Relaxed structures from a DFT study of these cases:
- H2 adsorbed on amorphous Al2O3 with 7.2 OH per nm², carrying the product of Mo(C6H6)2 → Mo(C6H6)* + C6H6
- the reaction Mo(C6H6)* + H2 → Mo(H2)* + C6H6 (with the co-reactant's H-H bond parted) on amorphous Al2O3 with 7.2 OH per nm², carrying the product of Mo(C6H6)2 → Mo(C6H6)* + C6H6
- the reaction Mo(C6H6)* + H2 → MoH(C6H6·H)* on amorphous Al2O3 with 7.2 OH per nm², carrying the product of Mo(C6H6)2 → Mo(C6H6)* + C6H6
- the reaction Mo(C6H6)* + H2 → MoH(C6H6)* + H* (with that H on an atom that held the fragment) on amorphous Al2O3 with 7.2 OH per nm², carrying the product of Mo(C6H6)2 → Mo(C6H6)* + C6H6

They can include metastable forms and reference structures, such as a clean host or a free molecule. Learned potentials proposed many of the starting structures, and made any amorphous part.

A slab (Al36C6H22MoO61), relaxed in r2SCAN+rVV10 with the first 52 atoms held:
126
Lattice="10.3634 0 0 -0.0736 10.699 0 0 0 30" pbc="T T F"
H 0.559 4.656 6
H 9.607 0.713 6.199
H 5.632 10.403 6.731
O 0.467 5.129 6.829
O 9.748 10.666 6.761
H 9.216 6.821 7.071
O 5.081 10.394 7.52
H 5.85 3.325 7.611
H 1.074 0.032 7.696
O 8.667 6.339 7.703
O 9.895 2.857 7.856
O 7.309 9.059 7.923
O 7.394 1.112 8.008
O 5.21 2.731 8.013
O 2.407 3.369 8.13
Al 9.449 4.684 8.081
Al 1.776 5.05 8.104
O 2.843 6.349 8.106
Al 8.641 10.293 8.097
O 1.708 0.529 8.281
Al 1.059 2.227 8.485
Al 5.694 1.061 8.626
O 7.882 4.029 8.639
O 9.609 8.793 8.656
Al 8.473 2.212 8.85
Al 5.698 9.097 8.78
Al 8.071 7.672 8.858
O 3.776 9.044 9.201
Al 3.864 3.176 9.336
O 0.419 4.942 9.326
O 9.387 0.712 9.424
Al 3.141 7.388 9.432
O 4.031 1.361 9.509
O 6.329 7.542 9.528
Al 2.936 10.63 9.5
O 5.972 10.427 9.972
Al 6.879 4.149 10.114
O 0.801 2.328 10.245
O 5.134 4.168 10.174
Al 10.305 8.272 10.16
O 1.593 7.613 10.329
O 9.011 7.104 10.36
O 7.605 2.534 10.503
O 2.728 4.054 10.619
Al 0.226 0.58 10.739
O 4.096 6.629 10.674
Al 0.954 4.024 10.781
O 1.936 10.629 10.955
O 7.274 5.504 11.122
Al 5.875 6.843 11.183
O 9.971 9.604 11.252
Al 4.009 4.947 11.604
Al 5.894 10.127 11.646
Al 8.889 5.933 11.72
O 10.052 4.539 11.949
Al 8.028 1.824 12.092
Al 1.998 7.27 12.072
O 9.738 1.298 12.217
O 6.368 8.448 12.195
O 4.391 10.55 12.506
O 6.877 0.58 12.581
O 2.474 5.643 12.565
O 5.23 5.98 12.613
O 0.286 7.428 12.656
Al 2.56 10.387 12.678
O 4.523 3.586 12.789
Al 10.106 9.13 12.897
O 2.768 8.522 13.051
O 7.696 3.107 13.25
O 2.299 1.444 13.314
O 8.613 5.928 13.525
O 0.914 10.22 13.509
Al 0.405 1.204 13.715
Al 3.528 2.547 13.78
Al 6.047 3.339 13.815
Al 9.603 4.353 13.829
Al 7.071 8.462 13.874
O 8.815 8.63 13.938
Al 5.364 0.222 14.052
Al 2.233 5.4 14.295
Al 5.146 6.136 14.313
O 0.127 2.864 14.372
Al 9.936 7.014 14.414
O 5.069 1.907 14.492
O 0.531 5.478 14.543
O 2.584 3.71 14.787
O 6.623 9.956 14.77
H 1.648 3.344 14.865
O 6.007 4.71 14.911
O 3.496 6.537 14.876
O 6.462 7.157 14.866
Al 2.858 8.326 14.918
O 3.89 9.984 14.912
O 9.528 0.74 15.019
O 1.013 8.008 15.137
O 8.632 4.164 15.47
Al 7.542 5.664 15.465
Al 9.201 2.432 15.668
Al 8.041 10.593 15.658
O 8.928 6.844 15.921
H 3.908 10.027 15.885
O 7.582 1.568 16.141
H 0.915 8.128 16.09
H 8.661 7.679 16.361
O 2.997 8.572 16.69
H 7.091 1.985 16.871
O 8.374 9.407 16.881
O 9.78 2.84 17.312
H 3.239 7.84 17.257
H 5.215 4.122 17.379
H 5.988 6.53 17.369
H 9.071 9.58 17.516
Mo 8.182 4.331 17.673
H 9.998 2.208 17.996
C 6.01 4.44 18.042
C 6.489 5.783 17.982
H 1.236 9.818 17.987
H 0.734 10.106 18.459
H 8.036 7.147 18.662
C 7.613 6.156 18.772
H 6.19 2.508 19.042
C 6.585 3.515 18.963
C 8.189 5.233 19.694
C 7.642 3.936 19.811
H 9.045 5.522 20.29
H 8.137 3.208 20.444

A slab (Al36C6H22MoO61), relaxed in r2SCAN+rVV10 with the first 52 atoms held:
126
Lattice="10.3634 0 0 -0.0736 10.699 0 0 0 30" pbc="T T F"
H 0.559 4.656 6
H 9.607 0.713 6.199
H 5.632 10.403 6.731
O 0.467 5.129 6.829
O 9.748 10.666 6.761
H 9.216 6.821 7.071
O 5.081 10.394 7.52
H 5.85 3.325 7.611
H 1.074 0.032 7.696
O 8.667 6.339 7.703
O 9.895 2.857 7.856
O 7.309 9.059 7.923
O 7.394 1.112 8.008
O 5.21 2.731 8.013
O 2.407 3.369 8.13
Al 9.449 4.684 8.081
Al 1.776 5.05 8.104
O 2.843 6.349 8.106
Al 8.641 10.293 8.097
O 1.708 0.529 8.281
Al 1.059 2.227 8.485
Al 5.694 1.061 8.626
O 7.882 4.029 8.639
O 9.609 8.793 8.656
Al 8.473 2.212 8.85
Al 5.698 9.097 8.78
Al 8.071 7.672 8.858
O 3.776 9.044 9.201
Al 3.864 3.176 9.336
O 0.419 4.942 9.326
O 9.387 0.712 9.424
Al 3.141 7.388 9.432
O 4.031 1.361 9.509
O 6.329 7.542 9.528
Al 2.936 10.63 9.5
O 5.972 10.427 9.972
Al 6.879 4.149 10.114
O 0.801 2.328 10.245
O 5.134 4.168 10.174
Al 10.305 8.272 10.16
O 1.593 7.613 10.329
O 9.011 7.104 10.36
O 7.605 2.534 10.503
O 2.728 4.054 10.619
Al 0.226 0.58 10.739
O 4.096 6.629 10.674
Al 0.954 4.024 10.781
O 1.936 10.629 10.955
O 7.274 5.504 11.122
Al 5.875 6.843 11.183
O 9.971 9.604 11.252
Al 4.009 4.947 11.604
Al 5.895 10.127 11.646
Al 8.889 5.934 11.721
O 10.05 4.539 11.947
Al 8.029 1.824 12.091
Al 1.999 7.269 12.072
O 9.739 1.298 12.217
O 6.37 8.448 12.194
O 4.391 10.55 12.504
O 6.879 0.582 12.579
O 2.473 5.642 12.567
O 5.231 5.979 12.613
O 0.284 7.428 12.656
Al 2.561 10.385 12.678
O 4.524 3.585 12.787
Al 10.106 9.131 12.897
O 2.769 8.521 13.05
O 2.299 1.444 13.313
O 7.699 3.107 13.251
O 8.611 5.928 13.527
O 0.915 10.22 13.509
Al 0.407 1.203 13.714
Al 3.53 2.546 13.778
Al 6.048 3.339 13.813
Al 9.602 4.35 13.826
Al 7.072 8.462 13.872
O 8.816 8.634 13.944
Al 5.362 0.222 14.052
Al 2.234 5.399 14.299
Al 5.148 6.136 14.313
O 0.126 2.862 14.371
Al 9.941 7.014 14.414
O 5.072 1.908 14.491
O 0.53 5.475 14.537
O 2.586 3.708 14.787
O 6.623 9.957 14.765
H 1.652 3.343 14.868
O 6.01 4.71 14.91
O 3.499 6.535 14.873
O 6.465 7.157 14.863
Al 2.864 8.325 14.919
O 3.888 9.99 14.909
O 9.526 0.738 15.018
O 1.018 8.005 15.136
O 8.633 4.164 15.471
Al 7.547 5.667 15.455
Al 9.201 2.431 15.667
Al 8.04 10.59 15.655
O 8.935 6.842 15.92
H 3.908 10.026 15.883
O 7.586 1.564 16.147
H 0.914 8.153 16.085
H 8.672 7.675 16.366
O 3.026 8.574 16.682
H 7.082 1.98 16.868
O 8.36 9.401 16.88
O 9.783 2.844 17.308
H 1.264 5.411 17.31
H 3.183 7.83 17.262
H 5.214 4.145 17.409
H 6.003 6.547 17.374
H 1.98 5.457 17.517
H 8.912 9.608 17.634
Mo 8.185 4.334 17.669
H 10.012 2.221 17.997
C 6.506 5.801 17.987
C 6.018 4.462 18.062
H 8.071 7.156 18.639
C 7.642 6.169 18.761
C 6.597 3.539 18.984
H 6.196 2.535 19.073
C 8.222 5.249 19.684
C 7.666 3.957 19.817
H 9.087 5.536 20.267
H 8.162 3.229 20.449

A slab (Al36C6H20MoO61), relaxed in r2SCAN+rVV10 with the first 52 atoms held:
124
Lattice="10.3634 0 0 -0.0736 10.699 0 0 0 30" pbc="T T F"
H 0.559 4.656 6
H 9.607 0.713 6.198
H 5.632 10.403 6.731
O 0.467 5.129 6.828
O 9.748 10.666 6.761
H 9.216 6.821 7.071
O 5.081 10.394 7.52
H 5.85 3.325 7.611
H 1.074 0.032 7.696
O 8.667 6.339 7.703
O 9.895 2.857 7.856
O 7.309 9.059 7.923
O 7.394 1.112 8.008
O 5.21 2.731 8.013
O 2.407 3.369 8.13
Al 9.449 4.684 8.081
Al 1.776 5.05 8.104
O 2.843 6.349 8.106
Al 8.641 10.293 8.097
O 1.708 0.529 8.281
Al 1.059 2.227 8.485
Al 5.694 1.061 8.626
O 7.882 4.029 8.639
O 9.609 8.793 8.656
Al 8.473 2.212 8.85
Al 5.698 9.097 8.78
Al 8.071 7.672 8.858
O 3.776 9.044 9.201
Al 3.864 3.176 9.336
O 0.419 4.942 9.326
O 9.387 0.712 9.424
Al 3.141 7.388 9.432
O 4.031 1.361 9.509
O 6.329 7.542 9.528
Al 2.936 10.63 9.5
O 5.972 10.427 9.972
Al 6.879 4.149 10.114
O 0.801 2.328 10.245
O 5.134 4.168 10.174
Al 10.305 8.272 10.16
O 1.593 7.613 10.329
O 9.011 7.104 10.36
O 7.605 2.534 10.503
O 2.728 4.054 10.619
Al 0.226 0.58 10.739
O 4.096 6.629 10.674
Al 0.954 4.024 10.782
O 1.936 10.629 10.955
O 7.274 5.504 11.122
Al 5.875 6.843 11.183
O 9.971 9.604 11.252
Al 4.009 4.947 11.604
Al 5.898 10.125 11.645
Al 8.888 5.934 11.722
O 10.052 4.541 11.951
Al 8.027 1.825 12.091
Al 1.996 7.271 12.073
O 9.737 1.302 12.213
O 6.373 8.445 12.193
O 4.39 10.548 12.495
O 6.878 0.583 12.577
O 2.469 5.642 12.561
O 5.23 5.982 12.615
O 0.282 7.433 12.663
Al 2.561 10.385 12.68
O 4.521 3.591 12.79
Al 10.102 9.135 12.9
O 2.769 8.518 13.053
O 2.295 1.449 13.303
O 7.695 3.108 13.251
O 8.615 5.932 13.53
O 0.915 10.222 13.507
Al 0.405 1.205 13.708
Al 3.524 2.548 13.775
Al 6.046 3.341 13.815
Al 9.606 4.353 13.832
Al 7.066 8.461 13.874
Al 5.349 0.227 14.043
O 8.812 8.652 13.958
Al 2.236 5.394 14.291
Al 5.146 6.136 14.317
O 0.123 2.86 14.374
Al 9.946 7.016 14.42
O 5.065 1.911 14.488
O 0.536 5.479 14.544
O 2.582 3.706 14.788
O 6.597 9.955 14.756
H 1.647 3.341 14.869
O 6.01 4.711 14.915
O 3.493 6.532 14.871
O 6.463 7.156 14.868
Al 2.861 8.327 14.923
O 3.853 10.02 14.893
O 9.513 0.73 14.997
O 1.013 8.021 15.148
O 8.633 4.161 15.472
Al 7.549 5.666 15.462
Al 8.036 10.576 15.633
Al 9.188 2.418 15.657
O 8.935 6.844 15.919
H 3.86 10.085 15.865
O 7.566 1.552 16.122
H 0.859 8.257 16.072
H 8.696 7.684 16.364
O 3.08 8.583 16.672
H 7.064 1.971 16.842
O 8.421 9.423 16.877
O 9.756 2.805 17.309
H 3.098 7.843 17.278
H 5.214 4.203 17.416
H 6.06 6.582 17.383
H 7.857 9.351 17.648
Mo 8.19 4.318 17.671
H 9.951 2.148 17.978
C 6.55 5.824 17.993
C 6.026 4.497 18.069
H 8.173 7.124 18.646
C 7.697 6.159 18.768
C 6.581 3.558 18.987
H 6.152 2.566 19.075
C 8.253 5.22 19.689
C 7.663 3.944 19.819
H 9.131 5.481 20.265
H 8.145 3.198 20.442

A slab (Al36C6H22MoO61), relaxed in r2SCAN+rVV10 with the first 52 atoms held:
126
Lattice="10.3634 0 0 -0.0736 10.699 0 0 0 30" pbc="T T F"
H 0.559 4.656 6
H 9.607 0.713 6.199
H 5.632 10.403 6.731
O 0.467 5.129 6.829
O 9.748 10.666 6.761
H 9.216 6.821 7.071
O 5.081 10.394 7.52
H 5.85 3.325 7.611
H 1.074 0.032 7.696
O 8.667 6.339 7.703
O 9.895 2.857 7.856
O 7.309 9.059 7.923
O 7.394 1.112 8.008
O 5.21 2.731 8.013
O 2.407 3.369 8.13
Al 9.449 4.684 8.081
Al 1.776 5.05 8.104
O 2.843 6.349 8.106
Al 8.641 10.293 8.097
O 1.708 0.529 8.281
Al 1.059 2.227 8.485
Al 5.694 1.061 8.626
O 7.882 4.029 8.639
O 9.609 8.793 8.656
Al 8.473 2.212 8.85
Al 5.698 9.097 8.78
Al 8.071 7.672 8.858
O 3.776 9.044 9.201
Al 3.864 3.176 9.336
O 0.419 4.942 9.326
O 9.387 0.712 9.424
Al 3.141 7.388 9.432
O 4.031 1.361 9.509
O 6.329 7.542 9.528
Al 2.936 10.63 9.5
O 5.972 10.427 9.972
Al 6.879 4.149 10.114
O 0.801 2.328 10.245
O 5.134 4.168 10.174
Al 10.305 8.272 10.16
O 1.593 7.613 10.329
O 9.011 7.104 10.36
O 7.605 2.534 10.503
O 2.728 4.054 10.619
Al 0.226 0.58 10.739
O 4.096 6.629 10.674
Al 0.954 4.024 10.781
O 1.936 10.629 10.955
O 7.274 5.504 11.122
Al 5.875 6.843 11.183
O 9.971 9.604 11.252
Al 4.009 4.947 11.604
Al 5.896 10.127 11.646
Al 8.888 5.934 11.721
O 10.049 4.539 11.947
Al 8.029 1.824 12.091
Al 1.999 7.269 12.072
O 9.739 1.298 12.217
O 6.369 8.447 12.194
O 4.392 10.55 12.503
O 6.879 0.581 12.579
O 2.474 5.643 12.568
O 5.231 5.98 12.613
O 0.284 7.427 12.655
Al 2.562 10.386 12.678
O 4.524 3.586 12.788
Al 10.106 9.13 12.897
O 2.769 8.521 13.049
O 2.3 1.444 13.313
O 7.699 3.107 13.25
O 8.61 5.927 13.527
O 0.915 10.219 13.509
Al 0.407 1.202 13.713
Al 3.529 2.547 13.779
Al 6.048 3.339 13.813
Al 9.602 4.349 13.825
Al 7.072 8.462 13.872
O 8.816 8.633 13.943
Al 5.362 0.222 14.051
Al 2.234 5.401 14.3
Al 5.148 6.136 14.314
O 0.126 2.861 14.37
Al 9.94 7.013 14.412
O 5.072 1.908 14.491
O 0.529 5.474 14.536
O 2.586 3.709 14.788
O 6.623 9.957 14.765
H 1.651 3.344 14.868
O 6.01 4.71 14.911
O 3.499 6.537 14.875
O 6.466 7.156 14.865
Al 2.861 8.327 14.918
O 3.888 9.991 14.905
O 9.526 0.737 15.017
O 1.017 8.003 15.134
O 8.633 4.162 15.471
Al 7.547 5.665 15.457
Al 9.203 2.429 15.665
Al 8.04 10.589 15.655
O 8.936 6.84 15.92
H 3.901 10.031 15.88
O 7.587 1.563 16.147
H 0.916 8.145 16.085
H 8.673 7.672 16.366
O 3.012 8.585 16.68
H 7.086 1.981 16.868
O 8.358 9.4 16.88
O 9.789 2.842 17.305
H 1.209 5.503 17.299
H 3.195 7.85 17.264
H 5.219 4.134 17.414
H 6.004 6.537 17.381
H 1.918 5.558 17.526
H 8.911 9.607 17.633
Mo 8.191 4.33 17.669
H 10.021 2.219 17.993
C 6.51 5.792 17.992
C 6.025 4.452 18.066
H 8.073 7.15 18.645
C 7.646 6.162 18.766
C 6.608 3.528 18.985
H 6.211 2.523 19.073
C 8.23 5.242 19.685
C 7.678 3.948 19.817
H 9.096 5.529 20.266
H 8.18 3.219 20.444

A slab (Al36C6H22MoO61), relaxed in r2SCAN+rVV10 with the first 52 atoms held:
126
Lattice="10.3634 0 0 -0.0736 10.699 0 0 0 30" pbc="T T F"
H 0.559 4.656 6
H 9.607 0.713 6.199
H 5.632 10.403 6.731
O 0.467 5.129 6.829
O 9.748 10.666 6.761
H 9.216 6.821 7.071
O 5.081 10.394 7.52
H 5.85 3.325 7.611
H 1.074 0.032 7.696
O 8.667 6.339 7.703
O 9.895 2.857 7.856
O 7.309 9.059 7.923
O 7.394 1.112 8.008
O 5.21 2.731 8.013
O 2.407 3.369 8.13
Al 9.449 4.684 8.081
Al 1.776 5.05 8.104
O 2.843 6.349 8.106
Al 8.641 10.293 8.097
O 1.708 0.529 8.281
Al 1.059 2.227 8.485
Al 5.694 1.061 8.626
O 7.882 4.029 8.639
O 9.609 8.793 8.656
Al 8.473 2.212 8.85
Al 5.698 9.097 8.78
Al 8.071 7.672 8.858
O 3.776 9.044 9.201
Al 3.864 3.176 9.336
O 0.419 4.942 9.326
O 9.387 0.712 9.424
Al 3.141 7.388 9.432
O 4.031 1.361 9.509
O 6.329 7.542 9.528
Al 2.936 10.63 9.5
O 5.972 10.427 9.972
Al 6.879 4.149 10.114
O 0.801 2.328 10.245
O 5.134 4.168 10.174
Al 10.305 8.272 10.16
O 1.593 7.613 10.329
O 9.011 7.104 10.36
O 7.605 2.534 10.503
O 2.728 4.054 10.619
Al 0.226 0.58 10.739
O 4.096 6.629 10.674
Al 0.954 4.024 10.781
O 1.936 10.629 10.955
O 7.274 5.504 11.122
Al 5.875 6.843 11.183
O 9.971 9.604 11.252
Al 4.009 4.947 11.604
Al 5.898 10.126 11.645
Al 8.888 5.933 11.721
O 10.049 4.539 11.949
Al 8.029 1.825 12.091
Al 1.997 7.27 12.073
O 9.738 1.3 12.213
O 6.373 8.446 12.192
O 4.39 10.548 12.495
O 6.878 0.584 12.576
O 2.47 5.641 12.564
O 5.231 5.981 12.615
O 0.282 7.431 12.661
Al 2.561 10.385 12.68
O 4.524 3.589 12.788
Al 10.102 9.134 12.9
O 2.769 8.518 13.052
O 2.296 1.448 13.303
O 7.699 3.108 13.252
O 8.613 5.93 13.529
O 0.915 10.22 13.508
Al 0.406 1.202 13.709
Al 3.526 2.548 13.774
Al 6.047 3.34 13.815
Al 9.602 4.349 13.828
Al 7.067 8.46 13.873
Al 5.349 0.226 14.044
O 8.812 8.649 13.956
Al 2.236 5.395 14.297
Al 5.148 6.135 14.316
O 0.122 2.857 14.373
Al 9.947 7.013 14.415
O 5.066 1.911 14.488
O 0.532 5.474 14.536
O 2.584 3.706 14.788
O 6.598 9.954 14.755
H 1.651 3.34 14.873
O 6.013 4.71 14.914
O 3.496 6.532 14.87
O 6.466 7.156 14.868
Al 2.863 8.326 14.922
O 3.856 10.018 14.894
O 9.512 0.727 14.997
O 1.016 8.013 15.145
O 8.634 4.16 15.475
Al 7.553 5.668 15.461
Al 8.034 10.576 15.634
Al 9.188 2.416 15.656
O 8.94 6.844 15.918
H 3.863 10.081 15.866
O 7.564 1.552 16.121
H 0.868 8.232 16.074
H 8.7 7.687 16.358
O 3.079 8.582 16.671
H 7.06 1.969 16.842
O 8.416 9.42 16.877
O 9.753 2.8 17.308
H 1.265 5.445 17.29
H 3.081 7.841 17.276
H 5.204 4.245 17.437
H 6.09 6.609 17.393
H 1.984 5.44 17.492
H 7.844 9.339 17.642
Mo 8.182 4.309 17.667
H 9.954 2.146 17.978
C 6.574 5.844 17.999
C 6.027 4.528 18.085
H 8.227 7.116 18.633
C 7.734 6.16 18.763
C 6.571 3.582 19.003
H 6.126 2.597 19.094
C 8.283 5.213 19.678
C 7.67 3.948 19.82
H 9.173 5.459 20.243
H 8.142 3.196 20.442

A slab (Al36C6H20MoO61), relaxed in r2SCAN+rVV10 with the first 52 atoms held:
124
Lattice="10.3634 0 0 -0.0736 10.699 0 0 0 30" pbc="T T F"
H 0.559 4.656 6
H 9.607 0.713 6.199
H 5.632 10.403 6.731
O 0.467 5.129 6.829
O 9.748 10.666 6.761
H 9.216 6.821 7.071
O 5.081 10.394 7.52
H 5.85 3.325 7.611
H 1.074 0.032 7.696
O 8.667 6.339 7.703
O 9.895 2.857 7.856
O 7.309 9.059 7.923
O 7.394 1.112 8.008
O 5.21 2.731 8.013
O 2.407 3.369 8.13
Al 9.449 4.684 8.081
Al 1.776 5.05 8.104
O 2.843 6.349 8.106
Al 8.641 10.293 8.097
O 1.708 0.529 8.281
Al 1.059 2.227 8.485
Al 5.694 1.061 8.626
O 7.882 4.029 8.639
O 9.609 8.793 8.656
Al 8.473 2.212 8.85
Al 5.698 9.097 8.78
Al 8.071 7.672 8.858
O 3.776 9.044 9.201
Al 3.864 3.176 9.336
O 0.419 4.942 9.326
O 9.387 0.712 9.424
Al 3.141 7.388 9.432
O 4.031 1.361 9.509
O 6.329 7.542 9.528
Al 2.936 10.63 9.5
O 5.972 10.427 9.972
Al 6.879 4.149 10.114
O 0.801 2.328 10.245
O 5.134 4.168 10.174
Al 10.305 8.272 10.16
O 1.593 7.613 10.329
O 9.011 7.104 10.36
O 7.605 2.534 10.503
O 2.728 4.054 10.619
Al 0.226 0.58 10.739
O 4.096 6.629 10.674
Al 0.954 4.024 10.781
O 1.936 10.629 10.955
O 7.274 5.504 11.122
Al 5.875 6.843 11.183
O 9.971 9.604 11.252
Al 4.009 4.947 11.604
Al 5.894 10.127 11.646
Al 8.889 5.934 11.722
O 10.052 4.54 11.949
Al 8.028 1.823 12.091
Al 1.998 7.27 12.072
O 9.738 1.299 12.217
O 6.369 8.448 12.195
O 4.391 10.55 12.504
O 6.878 0.58 12.58
O 2.473 5.643 12.564
O 5.23 5.98 12.612
O 0.284 7.428 12.657
Al 2.561 10.386 12.678
O 4.522 3.586 12.788
Al 10.106 9.13 12.898
O 2.768 8.521 13.05
O 7.696 3.106 13.249
O 2.299 1.444 13.313
O 8.613 5.928 13.528
O 0.914 10.221 13.508
Al 0.406 1.204 13.714
Al 3.529 2.546 13.78
Al 6.047 3.339 13.813
Al 9.606 4.353 13.829
Al 7.072 8.464 13.874
O 8.816 8.633 13.944
Al 5.363 0.222 14.052
Al 2.235 5.398 14.294
Al 5.147 6.136 14.313
O 0.128 2.864 14.371
Al 9.94 7.015 14.418
O 5.071 1.908 14.491
O 0.533 5.478 14.543
O 2.585 3.709 14.788
O 6.624 9.959 14.768
H 1.649 3.343 14.865
O 6.008 4.71 14.909
O 3.497 6.535 14.874
O 6.463 7.158 14.863
Al 2.861 8.325 14.919
O 3.889 9.989 14.908
O 9.526 0.741 15.019
O 1.015 8.011 15.137
O 8.633 4.164 15.468
Al 7.545 5.665 15.454
Al 9.203 2.434 15.67
Al 8.041 10.593 15.659
O 8.931 6.841 15.922
H 3.905 10.026 15.883
H 0.911 8.164 16.085
O 7.589 1.566 16.155
H 8.669 7.672 16.369
O 3.013 8.574 16.684
H 7.096 1.99 16.879
O 8.363 9.401 16.88
O 9.79 2.85 17.31
H 5.949 6.487 17.347
H 3.222 7.84 17.261
H 5.228 4.064 17.383
H 8.919 9.606 17.632
Mo 8.188 4.34 17.671
H 10.007 2.224 17.999
C 6.018 4.405 18.041
C 6.466 5.758 17.968
H 7.981 7.163 18.635
C 7.581 6.163 18.755
C 6.616 3.502 18.971
H 6.245 2.487 19.06
C 8.179 5.263 19.686
C 7.663 3.956 19.815
H 9.025 5.579 20.281
H 8.176 3.245 20.455

A slab (Al36H16MoO61, net moment 4 μB), relaxed in r2SCAN+rVV10 with the first 52 atoms held:
114
Lattice="10.3634 0 0 -0.0736 10.699 0 0 0 30" pbc="T T F"
H 0.559 4.656 6
H 9.607 0.713 6.198
H 5.632 10.403 6.731
O 0.467 5.129 6.828
O 9.748 10.666 6.761
H 9.216 6.821 7.071
O 5.081 10.394 7.52
H 5.85 3.325 7.611
H 1.074 0.032 7.696
O 8.667 6.339 7.703
O 9.895 2.857 7.856
O 7.309 9.059 7.923
O 7.394 1.112 8.008
O 5.21 2.731 8.013
O 2.407 3.369 8.13
Al 9.449 4.684 8.081
Al 1.776 5.05 8.104
O 2.843 6.349 8.106
Al 8.641 10.293 8.097
O 1.708 0.529 8.281
Al 1.059 2.227 8.485
Al 5.694 1.061 8.626
O 7.882 4.029 8.639
O 9.609 8.793 8.656
Al 8.473 2.212 8.85
Al 5.698 9.097 8.78
Al 8.071 7.672 8.858
O 3.776 9.044 9.201
Al 3.864 3.176 9.336
O 0.419 4.942 9.326
O 9.387 0.712 9.424
Al 3.141 7.388 9.432
O 4.031 1.361 9.509
O 6.329 7.542 9.528
Al 2.936 10.63 9.5
O 5.972 10.427 9.972
Al 6.879 4.149 10.114
O 0.801 2.328 10.245
O 5.134 4.168 10.174
Al 10.305 8.272 10.16
O 1.593 7.613 10.329
O 9.011 7.104 10.36
O 7.605 2.534 10.503
O 2.728 4.054 10.619
Al 0.226 0.58 10.739
O 4.096 6.629 10.674
Al 0.954 4.024 10.782
O 1.936 10.629 10.955
O 7.274 5.504 11.122
Al 5.875 6.843 11.183
O 9.971 9.604 11.252
Al 4.009 4.947 11.604
Al 5.897 10.124 11.643
Al 8.888 5.935 11.723
O 10.052 4.543 11.95
Al 8.028 1.823 12.089
Al 1.996 7.272 12.073
O 9.739 1.304 12.212
O 6.374 8.447 12.193
O 4.393 10.552 12.493
O 6.881 0.577 12.576
O 2.471 5.643 12.561
O 5.231 5.978 12.618
O 0.281 7.433 12.662
Al 2.562 10.388 12.68
O 4.518 3.587 12.786
Al 10.104 9.137 12.902
O 2.768 8.522 13.049
O 7.688 3.112 13.235
O 2.303 1.448 13.307
O 8.616 5.936 13.532
O 0.914 10.227 13.508
Al 0.407 1.211 13.709
Al 3.531 2.546 13.784
Al 6.045 3.351 13.797
Al 9.613 4.351 13.829
Al 7.07 8.47 13.873
Al 5.361 0.228 14.039
O 8.816 8.656 13.967
Al 2.243 5.394 14.292
Al 5.147 6.136 14.323
O 0.136 2.865 14.373
Al 9.957 7.015 14.422
O 5.083 1.914 14.49
O 0.542 5.479 14.54
O 2.588 3.707 14.79
O 6.613 9.965 14.764
H 1.651 3.342 14.868
O 6.015 4.705 14.915
O 3.494 6.538 14.87
O 6.47 7.158 14.855
Al 2.862 8.331 14.92
O 3.873 10.016 14.889
O 9.512 0.749 14.996
O 1.015 8.025 15.143
O 8.633 4.156 15.449
Al 7.549 5.681 15.429
Al 8.067 10.554 15.637
Al 9.215 2.43 15.688
O 8.959 6.818 15.928
H 3.88 10.062 15.863
H 0.864 8.268 16.066
O 7.627 1.521 16.215
H 8.709 7.658 16.375
O 3.059 8.605 16.668
H 6.94 1.855 16.795
O 8.481 9.374 16.841
H 7.166 5.568 17.159
O 9.952 2.775 17.289
H 3.139 7.875 17.281
Mo 8.575 4.454 17.726
H 8.07 9.358 17.706
H 10.149 2.104 17.945
H 8.493 4.523 19.469
